Relaxed structures: Fm-3m TiN(100) on R-3m LaCuO2(01-12)

8 cells of TiN(100) on 3 of LaCuO2(01-12), with [011] along [01-1-1]; the film is strained by +1.1% and −4.0% in the plane and +0.6% along its normal. The learned potential PET-MAD placed the film on the substrate, for up to three pairs of terminations. DFT then relaxed up to 6 Å on each side of the interface, with the rest of the substrate held and the rest of the film rigid, and the same atoms of each slab alone.

The interface (18 Cu, 18 La, 48 N, 36 O and 48 Ti atoms), relaxed in r2SCAN+rVV10:
168
Lattice="0 6.0539 0 -11.4957 0 0 0 0 43.2" pbc="T T F"
O -11.492 4.649 6.959
O -7.66 4.649 6.959
O -3.828 4.649 6.959
La -9.576 5.849 7.443
La -5.744 5.849 7.443
La -1.912 5.849 7.443
Cu -11.489 2.964 7.534
Cu -7.657 2.964 7.534
Cu -3.825 2.964 7.534
O -11.491 1.242 8.038
O -7.659 1.242 8.038
O -3.827 1.242 8.038
O -9.575 5.856 9.792
O -5.743 5.856 9.792
O -1.911 5.856 9.792
La -7.663 1.182 10.436
La -3.832 1.182 10.436
La 0 1.182 10.436
Cu -9.576 4.185 10.462
Cu -5.744 4.185 10.462
Cu -1.912 4.185 10.462
O -9.579 2.508 11.107
O -5.747 2.508 11.107
O -1.915 2.508 11.107
O -7.664 1.064 12.87
O -3.832 1.064 12.87
O 0 1.064 12.87
La -9.58 2.416 13.528
La -5.748 2.416 13.528
La -1.916 2.416 13.528
Cu -7.664 5.443 13.528
Cu -3.832 5.443 13.528
Cu 0 5.443 13.528
O -7.664 3.768 14.185
O -3.832 3.768 14.185
O 0 3.768 14.185
O -9.58 2.276 15.959
O -5.748 2.276 15.959
O -1.916 2.276 15.959
Cu -9.58 0.602 16.617
Cu -5.748 0.602 16.617
Cu -1.916 0.602 16.617
La -7.664 3.629 16.617
La -3.832 3.629 16.617
La 0 3.629 16.617
O -9.58 4.981 17.274
O -5.748 4.981 17.274
O -1.916 4.981 17.274
O -7.64 3.534 19.056
O -0.024 3.534 19.056
O -3.832 3.557 19.064
Cu -7.654 1.863 19.689
Cu -3.832 1.905 19.745
Cu -0.011 1.863 19.69
La -9.58 4.868 19.681
La -5.738 4.898 19.726
La -1.926 4.899 19.726
O -11.491 0.188 20.319
O -7.668 0.188 20.318
O -3.832 0.253 20.427
O -9.579 4.793 22.089
O -5.664 4.893 22.168
O -2.001 4.893 22.168
La -11.465 0.115 22.735
La -7.695 0.116 22.735
Cu -9.581 3.134 22.739
La -3.832 0.26 22.81
Cu -5.841 3.226 22.826
Cu -1.824 3.225 22.825
O -9.581 1.46 23.392
O -6.007 1.538 23.438
O -1.658 1.538 23.438
Ti -9.582 1.518 25.442
N -11.055 6.024 25.406
N -8.108 6.024 25.407
Ti -6.623 1.542 25.548
Ti -1.045 1.542 25.548
N -11.043 3.026 25.511
N -8.12 3.026 25.511
N -5.222 6.026 25.549
N -2.446 6.026 25.548
N -5.238 3.046 25.63
N -2.429 3.046 25.629
Ti -9.581 4.495 25.64
Ti -6.677 4.507 25.707
Ti -0.99 4.507 25.706
Ti -3.834 1.549 25.806
Ti -3.834 4.501 25.786
Ti -11.016 0.029 27.633
Ti -8.147 0.029 27.634
N -9.582 1.508 27.611
N -9.582 4.54 27.628
Ti -5.284 0.002 27.739
Ti -2.383 0.002 27.739
N -6.708 1.51 27.654
N -3.834 1.511 27.745
N -0.959 1.51 27.654
Ti -11.01 2.991 27.68
Ti -8.153 2.991 27.68
N -6.723 4.541 27.676
N -3.834 4.54 27.735
N -0.944 4.541 27.676
Ti -5.293 3.019 27.762
Ti -2.374 3.019 27.762
Ti -9.581 4.543 29.741
N -11.012 0.001 29.803
N -8.151 0.001 29.804
N -5.276 0.003 29.849
N -2.391 0.003 29.849
Ti -9.582 1.51 29.76
Ti -6.717 1.509 29.771
Ti -3.834 1.509 29.799
Ti -0.95 1.509 29.771
N -11.013 3.026 29.817
N -8.15 3.026 29.817
Ti -6.714 4.545 29.771
Ti -3.834 4.547 29.813
Ti -0.953 4.545 29.771
N -5.276 3.025 29.858
N -2.391 3.025 29.858
Ti -11.019 0.002 31.949
Ti -8.145 0.002 31.949
Ti -5.271 0.002 31.949
Ti -2.397 0.002 31.949
N -9.581 1.514 31.919
N -6.707 1.514 31.919
N -3.833 1.514 31.919
N -0.959 1.514 31.919
Ti -11.019 3.029 31.949
Ti -8.145 3.029 31.949
Ti -5.271 3.029 31.949
Ti -2.397 3.029 31.949
N -9.581 4.541 31.919
N -6.707 4.541 31.919
N -3.833 4.541 31.919
N -0.959 4.541 31.919
Ti -9.582 1.513 34.038
Ti -6.709 1.513 34.038
Ti -3.835 1.513 34.038
Ti -0.961 1.513 34.038
Ti -9.582 4.54 34.038
Ti -6.709 4.54 34.038
Ti -3.835 4.54 34.038
Ti -0.961 4.54 34.038
N -11.018 0 34.058
N -8.144 0 34.058
N -5.27 0 34.058
N -2.396 0 34.058
N -11.018 3.027 34.058
N -8.144 3.027 34.058
N -5.27 3.027 34.058
N -2.396 3.027 34.058
Ti -11.018 -0.001 36.052
Ti -8.144 -0.001 36.052
Ti -5.27 -0.001 36.052
Ti -2.396 -0.001 36.052
Ti -11.018 3.026 36.052
Ti -8.144 3.026 36.052
Ti -5.27 3.026 36.052
Ti -2.396 3.026 36.052
N -9.58 1.515 36.248
N -6.706 1.515 36.248
N -3.832 1.515 36.248
N -0.958 1.515 36.248
N -9.58 4.542 36.248
N -6.706 4.542 36.248
N -3.832 4.542 36.248
N -0.958 4.542 36.248

The strained slab of Fm-3m TiN(100) alone (48 N and 48 Ti atoms), relaxed in r2SCAN+rVV10:
96
Lattice="0 6.0539 0 -11.4957 0 0 0 0 24" pbc="T T F"
N -11.018 0.028 6.64
N -8.144 0.028 6.64
N -5.27 0.028 6.64
N -2.396 0.028 6.64
N -11.018 3.055 6.64
N -8.144 3.055 6.64
N -5.27 3.055 6.64
N -2.396 3.055 6.64
Ti -9.581 1.541 6.823
Ti -6.707 1.541 6.823
Ti -3.833 1.541 6.823
Ti -0.959 1.541 6.823
Ti -9.58 4.568 6.823
Ti -6.706 4.568 6.823
Ti -3.833 4.568 6.823
Ti -0.959 4.568 6.824
Ti -11.017 0.028 8.846
Ti -8.143 0.028 8.846
Ti -5.27 0.028 8.846
Ti -2.396 0.028 8.846
N -9.581 1.541 8.804
N -6.707 1.541 8.804
N -3.833 1.541 8.804
N -0.959 1.541 8.804
Ti -11.017 3.055 8.846
Ti -8.143 3.055 8.846
Ti -5.269 3.055 8.846
Ti -2.396 3.055 8.846
N -9.58 4.568 8.804
N -6.707 4.568 8.804
N -3.833 4.569 8.804
N -0.959 4.568 8.804
Ti -9.58 1.542 10.899
Ti -6.706 1.541 10.899
Ti -3.832 1.542 10.899
Ti -0.958 1.541 10.899
Ti -9.58 4.569 10.899
Ti -6.706 4.568 10.899
Ti -3.832 4.569 10.9
Ti -0.958 4.568 10.899
N -11.017 0.028 10.968
N -8.143 0.028 10.968
N -5.269 0.028 10.968
N -2.395 0.028 10.968
N -11.017 3.055 10.968
N -8.143 3.055 10.968
N -5.269 3.055 10.968
N -2.395 3.055 10.968
N -9.579 1.541 13.05
N -6.705 1.541 13.05
N -3.832 1.541 13.05
N -0.958 1.541 13.05
N -9.579 4.568 13.05
N -6.705 4.568 13.05
N -3.832 4.568 13.05
N -0.958 4.568 13.05
Ti -11.018 0.029 13.079
Ti -8.144 0.029 13.079
Ti -5.27 0.029 13.079
Ti -2.396 0.029 13.079
Ti -11.018 3.056 13.079
Ti -8.144 3.056 13.079
Ti -5.27 3.056 13.079
Ti -2.396 3.056 13.079
N -11.016 0.027 15.189
N -8.143 0.027 15.189
N -5.269 0.027 15.189
N -2.395 0.027 15.189
Ti -9.581 1.54 15.169
Ti -6.707 1.54 15.169
Ti -3.834 1.54 15.169
Ti -0.96 1.54 15.169
N -11.016 3.054 15.189
N -8.143 3.054 15.189
N -5.269 3.054 15.189
N -2.395 3.054 15.189
Ti -9.581 4.567 15.169
Ti -6.707 4.567 15.169
Ti -3.834 4.567 15.169
Ti -0.96 4.567 15.169
Ti -11.016 0.026 17.182
Ti -8.143 0.026 17.182
Ti -5.269 0.026 17.182
Ti -2.395 0.026 17.182
Ti -11.016 3.053 17.182
Ti -8.143 3.053 17.182
Ti -5.269 3.053 17.182
Ti -2.395 3.053 17.182
N -9.579 1.542 17.379
N -6.705 1.542 17.379
N -3.831 1.542 17.379
N -0.957 1.542 17.379
N -9.579 4.569 17.379
N -6.705 4.569 17.379
N -3.831 4.569 17.379
N -0.957 4.569 17.379
